Relaxed surfaces of PtSeS (P3m1)

Miller indices refer to the conventional cell with roughly a = 3.7 Å, c = 5.4 Å. A slab's termination, or an adsorbate's site, needn't be the most stable one. Unless it was free, the lattice is the bulk crystal's, which may come from another functional.

A (11-20) slab (5 Pt, 5 S and 5 Se atoms), relaxed in r2SCAN+rVV10:
15
Lattice="5.1786 0 0 0 6.3066 0 0 0 21.5023" pbc="T T F"
Se 1.124 4.344 7.038
S 4.035 2.078 7.158
Pt 5.015 0.063 7.362
Se 1.41 1.07 8.895
Pt 0.051 3.136 8.942
S 3.998 5.148 9.01
S 4.045 2.019 10.751
Se 1.448 4.192 10.751
Pt 0.094 6.266 10.751
S 3.998 5.148 12.493
Se 1.41 1.07 12.608
Pt 0.051 3.136 12.561
Pt 5.015 0.063 14.14
S 4.035 2.078 14.344
Se 1.124 4.344 14.464

A (11-20) slab (10 Pt, 10 S and 10 Se atoms), relaxed in RPBE:
30
Lattice="5.1786 0 0 0 12.6133 0 0 0 21.5023" pbc="T T F"
Se 0.764 0.851 6.719
Se 1.142 7.491 6.826
S 4.321 11.754 6.888
S 3.947 5.107 7.065
Pt 4.822 3.027 7.199
Pt 0.162 9.654 7.153
Se 1.346 4.17 8.746
Pt 0.02 6.298 8.746
S 4.031 8.407 8.836
Se 1.495 10.585 8.97
Pt 0.053 12.611 9.034
S 3.922 1.993 9.065
S 4.056 5.228 10.635
Se 1.418 7.35 10.596
Pt 0.076 3.141 10.747
Pt 0.076 9.448 10.734
S 4.057 11.534 10.844
Se 1.418 1.043 10.886
Pt 0.051 6.305 12.446
S 3.921 8.3 12.414
Se 1.494 4.279 12.511
S 4.03 2.101 12.642
Se 1.344 10.477 12.737
Pt 0.018 12.605 12.735
Pt 0.159 3.348 14.327
Pt 4.82 9.335 14.283
S 3.944 11.414 14.414
S 4.317 5.448 14.59
Se 1.139 1.185 14.656
Se 0.76 7.158 14.763

A (11-20) slab with H added as an adsorbate (1 H, 10 Pt, 10 S and 10 Se atoms), relaxed in RPBE with the first 18 atoms held:
31
Lattice="5.1786 0 0 0 12.6133 0 0 0 21.5023" pbc="T T F"
Se 0.764 0.851 5.469
Se 1.142 7.491 5.576
S 4.321 11.754 5.638
S 3.947 5.107 5.815
Pt 4.822 3.027 5.949
Pt 0.162 9.654 5.903
Se 1.346 4.17 7.496
Pt 0.02 6.298 7.496
S 4.031 8.407 7.586
Se 1.495 10.585 7.72
S 3.922 1.993 7.815
Pt 0.053 12.611 7.784
Se 1.418 7.35 9.346
S 4.056 5.228 9.385
Pt 0.076 3.141 9.497
Pt 0.076 9.448 9.484
Se 1.418 1.043 9.636
S 4.057 11.534 9.594
Pt 0.059 6.283 11.191
S 3.925 8.29 11.157
Se 1.489 4.253 11.251
S 4.084 2.143 11.432
Se 1.356 10.457 11.486
Pt 0.038 12.602 11.51
Pt 4.813 9.295 13.044
S 3.947 11.373 13.14
Pt 0.309 3.274 13.195
S 4.341 5.402 13.298
Se 1.154 1.055 13.497
Se 0.733 7.105 13.538
H 1.292 3.796 14.319

A (11-20) slab with H added as an adsorbate (1 H, 10 Pt, 10 S and 10 Se atoms), relaxed in RPBE with the first 18 atoms held:
31
Lattice="5.1786 0 0 0 12.6133 0 0 0 21.5023" pbc="T T F"
Se 0.764 0.851 5.469
Se 1.142 7.491 5.576
S 4.321 11.754 5.638
S 3.947 5.107 5.815
Pt 4.822 3.027 5.949
Pt 0.162 9.654 5.903
Se 1.346 4.17 7.496
Pt 0.02 6.298 7.496
S 4.031 8.407 7.586
Se 1.495 10.585 7.72
S 3.922 1.993 7.815
Pt 0.053 12.611 7.784
Se 1.418 7.35 9.346
S 4.056 5.228 9.385
Pt 0.076 3.141 9.497
Pt 0.076 9.448 9.484
Se 1.418 1.043 9.636
S 4.057 11.534 9.594
Se 1.491 4.286 11.248
Pt 0.056 6.317 11.202
S 3.925 8.314 11.168
S 4.042 2.101 11.402
Se 1.393 10.474 11.404
Pt 0.055 12.604 11.476
Pt 0.167 3.351 13.074
Pt 5.018 9.284 13.098
S 3.971 11.419 13.197
Se 1.256 1.213 13.341
S 4.353 5.437 13.34
Se 0.88 7.146 13.473
H 4.665 11.933 14.257

A (11-20) slab with N added as an adsorbate (1 N, 10 Pt, 10 S and 10 Se atoms), relaxed in RPBE with the first 18 atoms held:
31
Lattice="5.1786 0 0 0 12.6133 0 0 0 21.5023" pbc="T T F"
Se 0.764 0.851 5.469
Se 1.142 7.491 5.576
S 4.321 11.754 5.638
S 3.947 5.107 5.815
Pt 4.822 3.027 5.949
Pt 0.162 9.654 5.903
Se 1.346 4.17 7.496
Pt 0.02 6.298 7.496
S 4.031 8.407 7.586
Se 1.495 10.585 7.72
S 3.922 1.993 7.815
Pt 0.053 12.611 7.784
Se 1.418 7.35 9.346
S 4.056 5.228 9.385
Pt 0.076 3.141 9.497
Pt 0.076 9.448 9.484
Se 1.418 1.043 9.636
S 4.057 11.534 9.594
Pt 0.086 6.278 11.184
S 3.952 8.264 11.164
S 3.981 2.144 11.333
Se 1.502 4.242 11.255
Pt 5.137 0.05 11.496
Se 1.226 10.459 11.545
Pt 0.16 3.357 13.108
Pt 4.953 9.119 13.193
Se 1.188 1.205 13.39
S 4.406 5.448 13.359
Se 0.984 7.012 13.454
S 3.982 12.158 13.519
N 4.008 10.633 13.836

A (11-20) slab with N added as an adsorbate (1 N, 10 Pt, 10 S and 10 Se atoms), relaxed in RPBE with the first 18 atoms held:
31
Lattice="5.1786 0 0 0 12.6133 0 0 0 21.5023" pbc="T T F"
Se 0.764 0.851 5.469
Se 1.142 7.491 5.576
S 4.321 11.754 5.638
S 3.947 5.107 5.815
Pt 4.822 3.027 5.949
Pt 0.162 9.654 5.903
Se 1.346 4.17 7.496
Pt 0.02 6.298 7.496
S 4.031 8.407 7.586
Se 1.495 10.585 7.72
S 3.922 1.993 7.815
Pt 0.053 12.611 7.784
Se 1.418 7.35 9.346
S 4.056 5.228 9.385
Pt 0.076 3.141 9.497
Pt 0.076 9.448 9.484
Se 1.418 1.043 9.636
S 4.057 11.534 9.594
Pt 0.004 6.272 11.215
S 3.933 8.277 11.212
Se 1.418 4.292 11.275
S 4.163 2.186 11.457
Se 1.363 10.47 11.456
Pt 0.06 0.003 11.554
Pt 4.999 3.733 13.039
Pt 4.879 9.32 13.088
S 3.961 11.42 13.23
Se 1.002 7.177 13.348
Se 0.688 0.72 13.988
N 0.102 2.291 14.365
S 0.019 5.531 14.541

A (11-20) slab with C added as an adsorbate (1 C, 10 Pt, 10 S and 10 Se atoms), relaxed in RPBE with the first 18 atoms held:
31
Lattice="5.1786 0 0 0 12.6133 0 0 0 21.5023" pbc="T T F"
Se 0.764 0.851 5.469
Se 1.142 7.491 5.576
S 4.321 11.754 5.638
S 3.947 5.107 5.815
Pt 4.822 3.027 5.949
Pt 0.162 9.654 5.903
Se 1.346 4.17 7.496
Pt 0.02 6.298 7.496
S 4.031 8.407 7.586
Se 1.495 10.585 7.72
S 3.922 1.993 7.815
Pt 0.053 12.611 7.784
Se 1.418 7.35 9.346
S 4.056 5.228 9.385
Pt 0.076 3.141 9.497
Pt 0.076 9.448 9.484
Se 1.418 1.043 9.636
S 4.057 11.534 9.594
S 3.825 2.154 11.177
S 3.998 8.397 11.174
Pt 5.103 6.289 11.257
Pt 5.166 0.103 11.529
Se 1.108 4.124 11.759
Se 1.509 10.76 11.894
Pt 3.73 4.096 12.49
C 2.421 11.929 13.035
Pt 4.569 9.318 13.246
Se 1.564 0.949 13.319
S 4.032 11.595 13.501
Se 0.279 7.094 13.622
S 3.658 5.777 14.053

A (11-20) slab with C added as an adsorbate (1 C, 10 Pt, 10 S and 10 Se atoms), relaxed in RPBE with the first 18 atoms held:
31
Lattice="5.1786 0 0 0 12.6133 0 0 0 21.5023" pbc="T T F"
Se 0.764 0.851 5.469
Se 1.142 7.491 5.576
S 4.321 11.754 5.638
S 3.947 5.107 5.815
Pt 4.822 3.027 5.949
Pt 0.162 9.654 5.903
Se 1.346 4.17 7.496
Pt 0.02 6.298 7.496
S 4.031 8.407 7.586
Se 1.495 10.585 7.72
S 3.922 1.993 7.815
Pt 0.053 12.611 7.784
Se 1.418 7.35 9.346
S 4.056 5.228 9.385
Pt 0.076 3.141 9.497
Pt 0.076 9.448 9.484
Se 1.418 1.043 9.636
S 4.057 11.534 9.594
Pt 5.129 6.326 11.231
S 3.955 8.372 11.204
Se 1.515 10.39 11.402
S 3.816 1.652 11.493
Se 1.198 4.201 11.476
Pt 0.171 12.47 11.56
Pt 4.368 3.454 12.801
C 2.945 2.03 12.975
Pt 4.981 9.211 13.099
S 4.168 11.29 13.255
S 4.026 5.647 13.416
Se 1.499 1.126 13.594
Se 0.733 6.985 13.594

A (11-20) slab (10 Pt, 10 S and 10 Se atoms), relaxed in RPBE with the first 18 atoms held:
30
Lattice="5.1786 0 0 0 12.6133 0 0 0 21.5023" pbc="T T F"
Se 0.764 0.851 5.469
Se 1.142 7.491 5.576
S 4.321 11.754 5.638
S 3.947 5.107 5.815
Pt 4.822 3.027 5.949
Pt 0.162 9.654 5.903
Se 1.346 4.17 7.496
Pt 0.02 6.298 7.496
S 4.031 8.407 7.586
Se 1.495 10.585 7.72
S 3.922 1.993 7.815
Pt 0.053 12.611 7.784
Se 1.418 7.35 9.346
S 4.056 5.228 9.385
Pt 0.076 3.141 9.497
Pt 0.076 9.448 9.484
Se 1.418 1.043 9.636
S 4.057 11.534 9.594
S 3.805 8.304 11.016
Pt 5.08 6.309 11.229
S 3.923 2.141 11.263
Pt 0.1 0.022 11.524
Se 1.201 10.407 11.527
Se 1.146 4.166 11.763
Pt 3.778 4.152 12.493
Pt 4.346 9.481 12.993
S 3.779 11.771 13.236
Se 1.852 0.385 13.43
Se 0.177 7.302 13.542
S 3.665 5.873 14.02

A (11-20) slab with O added as an adsorbate (1 O, 10 Pt, 10 S and 10 Se atoms), relaxed in RPBE with the first 18 atoms held:
31
Lattice="5.1786 0 0 0 12.6133 0 0 0 21.5023" pbc="T T F"
Se 0.764 0.851 5.469
Se 1.142 7.491 5.576
S 4.321 11.754 5.638
S 3.947 5.107 5.815
Pt 4.822 3.027 5.949
Pt 0.162 9.654 5.903
Se 1.346 4.17 7.496
Pt 0.02 6.298 7.496
S 4.031 8.407 7.586
Se 1.495 10.585 7.72
S 3.922 1.993 7.815
Pt 0.053 12.611 7.784
Se 1.418 7.35 9.346
S 4.056 5.228 9.385
Pt 0.076 3.141 9.497
Pt 0.076 9.448 9.484
Se 1.418 1.043 9.636
S 4.057 11.534 9.594
Pt 0.06 6.307 11.205
S 3.932 8.297 11.163
Se 1.503 4.278 11.251
S 4.046 2.1 11.416
Se 1.331 10.458 11.434
Pt 0.031 12.592 11.529
Pt 4.715 9.303 13.048
Pt 0.188 3.36 13.086
S 4.31 5.449 13.333
S 3.998 11.472 13.323
Se 1.208 1.223 13.386
Se 0.721 7.148 13.542
O 4.975 11.007 14.484

A (11-20) slab with O added as an adsorbate (1 O, 10 Pt, 10 S and 10 Se atoms), relaxed in RPBE with the first 18 atoms held:
31
Lattice="5.1786 0 0 0 12.6133 0 0 0 21.5023" pbc="T T F"
Se 0.764 0.851 5.469
Se 1.142 7.491 5.576
S 4.321 11.754 5.638
S 3.947 5.107 5.815
Pt 4.822 3.027 5.949
Pt 0.162 9.654 5.903
Se 1.346 4.17 7.496
Pt 0.02 6.298 7.496
S 4.031 8.407 7.586
Se 1.495 10.585 7.72
S 3.922 1.993 7.815
Pt 0.053 12.611 7.784
Se 1.418 7.35 9.346
S 4.056 5.228 9.385
Pt 0.076 3.141 9.497
Pt 0.076 9.448 9.484
Se 1.418 1.043 9.636
S 4.057 11.534 9.594
Pt 0.048 6.304 11.208
S 3.938 8.31 11.172
Se 1.475 4.267 11.274
S 4.01 2.069 11.401
Se 1.365 10.48 11.416
Pt 0.029 12.592 11.495
Pt 5.06 9.198 13.042
Pt 0.101 3.324 13.074
S 4.252 5.417 13.311
Se 1.17 1.218 13.374
S 4.39 11.305 13.482
Se 0.797 6.945 13.611
O 2.942 11.406 13.896

A (11-20) slab with CO added as an adsorbate (1 C, 1 O, 10 Pt, 10 S and 10 Se atoms), relaxed in RPBE with the first 18 atoms held:
32
Lattice="5.1786 0 0 0 12.6133 0 0 0 21.5023" pbc="T T F"
Se 0.764 0.851 5.469
Se 1.142 7.491 5.576
S 4.321 11.754 5.638
S 3.947 5.107 5.815
Pt 4.822 3.027 5.949
Pt 0.162 9.654 5.903
Se 1.346 4.17 7.496
Pt 0.02 6.298 7.496
S 4.031 8.407 7.586
Se 1.495 10.585 7.72
S 3.922 1.993 7.815
Pt 0.053 12.611 7.784
Se 1.418 7.35 9.346
S 4.056 5.228 9.385
Pt 0.076 3.141 9.497
Pt 0.076 9.448 9.484
Se 1.418 1.043 9.636
S 4.057 11.534 9.594
Pt 0.048 6.293 11.204
S 3.927 8.308 11.154
S 3.945 2.061 11.285
Se 1.397 4.182 11.368
Pt 0.03 0.031 11.482
Se 1.359 10.492 11.48
Pt 4.821 9.371 13.019
S 3.958 11.444 13.144
Se 1.312 1.148 13.335
S 4.353 5.562 13.372
Pt 0.213 3.407 13.455
Se 0.796 7.21 13.493
C 4.805 2.997 15.197
O 4.487 2.781 16.284

A (0001) slab (3 Pt, 3 S and 3 Se atoms), relaxed in r2SCAN+rVV10 with the first 3 atoms held:
9
Lattice="3.6411 0 0 -1.8206 3.1533 0 0 0 27.105" pbc="T T F"
S 1.821 1.051 12.289
Pt 0 0 13.491
Se 0 2.102 14.816
S 1.821 1.051 7.039
Pt 0 0 8.251
Se 0 2.102 9.568
S 1.821 1.051 17.505
Pt 0 0 18.702
Se 0 2.102 20.038

A (11-20) slab (20 Pt, 20 S and 20 Se atoms), relaxed in r2SCAN+rVV10:
60
Lattice="5.1786 0 0 0 12.6133 0 0 0 32.4257" pbc="T T F"
Se 0.608 10.558 6.999
S 4.167 2.282 7.108
Pt 4.775 0.146 7.432
Se 0.774 7.146 8.57
S 4.293 5.439 8.75
Se 1.265 1.115 8.866
Pt 0.063 3.299 8.935
Pt 4.937 9.38 8.965
S 3.833 11.47 9.086
Se 1.407 4.24 10.748
Se 1.295 10.452 10.661
Pt 0.016 12.593 10.744
S 4.006 2.08 10.774
Pt 0.019 6.302 10.802
S 3.935 8.352 10.844
Se 1.409 1.034 12.525
Pt 0.071 3.133 12.568
S 4.055 5.232 12.611
Se 1.39 7.344 12.579
Pt 0.058 9.439 12.577
S 4.032 11.534 12.579
S 4.061 2.067 14.389
Se 1.406 4.172 14.383
Pt 0.087 6.282 14.403
S 4.075 8.391 14.41
Se 1.427 10.496 14.377
Pt 0.091 12.592 14.387
Se 1.421 1.023 16.213
Pt 0.086 3.123 16.213
S 4.054 5.215 16.213
Se 1.431 7.337 16.213
Pt 0.109 9.442 16.213
S 4.076 11.537 16.213
S 4.061 2.067 18.036
Se 1.406 4.172 18.043
Pt 0.087 6.282 18.022
S 4.075 8.391 18.016
Se 1.427 10.496 18.049
Pt 0.091 12.592 18.039
S 4.055 5.232 19.815
Se 1.39 7.344 19.847
Pt 0.058 9.439 19.848
S 4.032 11.534 19.847
Se 1.409 1.034 19.901
Pt 0.071 3.133 19.858
Pt 0.019 6.302 21.623
S 3.935 8.352 21.581
S 4.006 2.08 21.651
Se 1.407 4.24 21.678
Pt 0.016 12.593 21.682
Se 1.295 10.452 21.765
S 3.833 11.47 23.34
Pt 0.063 3.299 23.491
Pt 4.937 9.38 23.461
Se 1.265 1.115 23.56
S 4.293 5.439 23.676
Se 0.774 7.146 23.856
Pt 4.775 0.146 24.994
S 4.167 2.282 25.318
Se 0.608 10.558 25.427

A (01-13) slab (10 Pt, 10 S and 10 Se atoms), relaxed in r2SCAN+rVV10 with the first 12 atoms held:
30
Lattice="3.6411 0 0 -1.8206 10.7846 0 0 0 29.0554" pbc="T T F"
Se 0 9.857 11.652
Pt 1.821 8.298 12.31
S 0 6.799 12.86
Se 0 1.838 13.167
Pt 1.821 0.28 13.825
S 1.821 9.565 14.375
Se 1.821 4.604 14.681
Pt 0 3.046 15.339
S 1.821 1.546 15.889
Se 0 7.37 16.195
Pt 1.821 5.812 16.853
S 0 4.312 17.403
Se 1.821 1.337 7.335
Pt 1.821 10.637 8.177
S 0 9.223 8.565
Se 0 4.238 8.699
Pt 1.821 2.709 9.452
S 0 1.269 10.059
Se 1.821 7.057 10.136
Pt 0 5.518 10.848
S 1.821 4.038 11.451
Se 1.821 10.127 17.589
Pt 0 8.6 18.316
S 1.821 7.106 18.914
Se 1.821 2.164 19.045
Pt 0 0.623 19.702
S 0 9.93 20.337
Se 0 4.921 20.786
Pt 1.821 3.357 21.157
S 0 1.894 21.768

A (10-13) slab (10 Pt, 10 S and 10 Se atoms), relaxed in r2SCAN+rVV10 with the first 18 atoms held:
30
Lattice="3.6411 0 0 1.8206 10.7846 0 0 0 31.0743" pbc="T T F"
S 3.641 2.552 11.652
Pt 3.641 4.974 11.698
Se 3.641 7.454 11.851
Pt 1.821 2.208 13.212
S 3.641 10.571 13.167
Se 1.821 4.688 13.365
S 1.821 7.805 14.681
Pt 1.821 10.226 14.726
Se 3.641 1.922 14.879
S 3.641 5.039 16.195
Pt 3.641 7.46 16.24
Se 3.641 9.941 16.393
S 1.821 2.273 17.709
Pt 1.821 4.694 17.754
Se 1.821 7.175 17.908
S 1.821 10.292 19.223
Pt 3.641 1.928 19.269
Se 3.641 4.409 19.422
S 1.821 10.669 7.065
Pt 3.641 10.294 8.476
S 3.641 7.988 8.642
S 1.821 5.283 10.135
Pt 1.821 7.707 10.182
Se 1.821 10.224 10.184
S 3.641 7.53 20.584
Pt 3.641 9.923 20.751
Se 1.821 1.644 20.959
Pt 1.821 7.042 22.061
Se 1.821 9.501 22.397
Se 3.641 6.152 23.385
